Relaxed surfaces of SrSn3O4 (P-62c)

Miller indices refer to the conventional cell with roughly a = 7.5 Å, c = 6.0 Å. A slab's termination, or an adsorbate's site, needn't be the most stable one. Unless it was free, the lattice is the bulk crystal's, which may come from another functional.

A (21-30) slab (40 O, 30 Sn and 10 Sr atoms), relaxed in r2SCAN with the first 32 atoms held:
80
Lattice="5.9697 0 0 0 19.8498 0 0 0 28.7749" pbc="T T F"
O 0 11.414 12.388
O 2.985 11.414 12.388
O 1.492 18.432 12.527
Sr 4.477 18.432 12.527
Sn 4.477 8.5 12.612
Sn 1.492 16.352 12.867
Sn 1.492 6.418 13.012
Sn 4.477 2.203 13.719
Sn 4.477 11.982 13.708
O 0 7.642 13.763
O 2.985 7.642 13.763
O 0 3.629 13.886
O 2.985 3.629 13.886
Sr 1.492 9.925 14.165
O 4.477 9.925 14.165
Sn 1.492 19.766 14.159
O 0 18.503 14.844
O 2.985 18.503 14.844
O 1.492 5.671 14.983
Sr 4.477 5.671 14.983
Sn 4.477 15.59 15.067
Sn 1.492 3.591 15.322
Sn 1.492 13.507 15.468
Sn 4.477 9.292 16.175
O 0 14.731 16.219
O 2.985 14.731 16.219
Sn 4.477 19.071 16.163
O 0 10.719 16.342
O 2.985 10.719 16.342
Sn 1.492 7.005 16.615
Sr 1.492 17.014 16.62
O 4.477 17.014 16.62
Sn 4.477 14.463 7.612
Sn 1.492 12.208 8.015
O 0.014 13.506 8.71
O 2.971 13.506 8.71
O 4.477 15.833 9.122
Sn 4.477 8.143 9.211
O 3.103 9.597 9.179
O 5.851 9.597 9.179
Sr 1.492 15.615 9.432
Sn 1.492 5.572 9.595
Sr 4.477 11.617 10.013
Sn 4.477 1.392 10.054
O 1.492 11.578 10.063
O 0.115 4.227 10.151
O 2.869 4.227 10.151
Sn 1.492 9.52 10.443
Sn 1.492 19.061 10.511
Sn 4.477 15.062 11.034
O 2.986 0.468 11.188
O 5.968 0.468 11.188
Sn 4.477 4.78 11.295
O 0.017 16.427 11.424
O 2.967 16.427 11.424
Sr 1.492 2.702 11.717
O 4.477 2.73 11.715
Sn 1.492 12.741 11.789
O 0.027 5.751 17.348
O 2.958 5.751 17.348
O 1.492 12.746 17.406
Sr 4.477 12.766 17.395
Sn 4.477 3.02 17.531
Sn 1.492 10.666 17.81
Sn 1.492 0.657 17.975
O 0 1.989 18.553
O 2.984 1.989 18.553
Sn 4.477 6.273 18.704
Sn 4.477 16.474 18.651
Sr 1.492 4.045 18.804
O 3.014 17.896 18.836
O 5.941 17.896 18.836
Sn 1.492 14.148 18.951
O 4.477 4.286 19.172
Sr 4.477 0.192 19.541
O 3.101 13.054 19.576
O 5.854 13.054 19.576
O 1.492 0.08 19.972
Sn 1.492 17.918 20.284
Sn 4.477 13.879 20.784

A (30-31) slab (48 O, 36 Sn and 12 Sr atoms), relaxed in r2SCAN with the first 40 atoms held:
96
Lattice="7.5025 0 0 3.7513 19.0514 0 0 0 28.741" pbc="T T F"
O 7.503 5.538 11.935
Sr 3.751 11.888 11.935
Sn 9.459 15.071 11.914
Sn 7.442 11.868 11.991
Sn 5.606 15.035 12.012
O 2.288 7.066 12.098
O 6.677 0.59 12.444
O 6.04 13.165 12.79
Sn 1.854 5.196 12.876
Sn 3.691 8.364 12.897
Sn 5.708 5.161 12.974
Sr 7.503 8.343 12.953
O 3.751 14.694 12.953
O 2.288 9.872 13.116
O 6.677 3.396 13.462
O 6.04 15.971 13.808
Sn 5.708 1.631 13.95
Sn 1.854 1.596 14.048
O 7.503 11.149 13.971
Sr 3.751 17.5 13.971
Sn 7.442 17.48 14.027
O 9.791 12.678 14.134
O 6.677 6.202 14.48
O 6.04 18.777 14.826
Sn 9.357 10.808 14.912
Sn 3.691 13.975 14.933
O 7.503 1.254 14.989
Sn 5.708 10.772 15.01
Sr 7.503 13.955 14.989
O 9.791 15.484 15.152
O 6.677 9.008 15.498
O 2.288 2.532 15.844
Sr 7.503 4.06 16.007
Sn 5.708 7.243 15.986
O 7.503 16.761 16.007
Sn 3.691 4.04 16.063
Sn 1.854 7.208 16.084
O 9.791 18.29 16.17
O 6.677 11.814 16.516
O 2.288 5.338 16.862
Sn 7.162 0.407 7.833
Sn 5.533 3.685 7.769
O 9.707 17.825 8.11
Sr 7.509 18.986 8.139
O 5.555 1.653 8.261
O 3.517 8.356 8.735
O 3.856 3.917 8.922
Sr 3.767 16.306 9.108
O 5.81 17.585 9.135
Sn 9.02 12.822 9.275
O 6.628 4.264 9.474
Sn 5.356 9.106 9.612
O 2.854 11.397 9.637
Sr 3.457 6.153 9.797
Sn 2.146 9.402 9.784
O 2.475 1.395 9.938
Sn 7.412 6.112 9.855
O 7.44 0.25 9.963
O 10.268 14.166 10.249
O 5.71 7.156 10.41
Sn 3.828 2.801 10.634
Sn 5.571 18.678 10.809
Sr 7.708 2.67 10.902
Sn 9.434 18.661 10.916
O 3.83 9.354 11.118
O 2.287 4.148 11.19
O 10.408 16.866 11.448
O 6.205 10.321 11.81
Sr 3.792 0.323 16.85
Sn 7.363 0.546 16.944
Sn 5.727 16.288 16.992
Sn 9.372 16.372 16.972
O 7.483 6.952 17.153
O 5.844 1.872 17.306
O 6.694 14.504 17.293
O 2.345 8.192 17.834
Sr 7.534 9.442 17.84
Sn 8.934 12.622 17.877
Sn 5.632 12.907 18.032
O 6.466 4.543 18.145
O 3.8 3.706 18.303
Sn 3.625 9.742 18.424
O 6.55 17.524 18.421
Sn 1.979 2.866 18.704
Sr 3.638 6.373 18.958
O 9.368 10.869 18.952
O 2.919 1.146 19.104
Sn 5.627 2.917 19.083
Sn 7.555 5.995 19.078
O 7.366 12.516 19.202
Sn 5.433 18.637 19.628
O 5.893 6.958 19.667
O 3.827 8.682 20.126
O 6.768 9.781 20.08
Sn 8.051 11.2 20.739
Sn 5.595 8.42 21.155
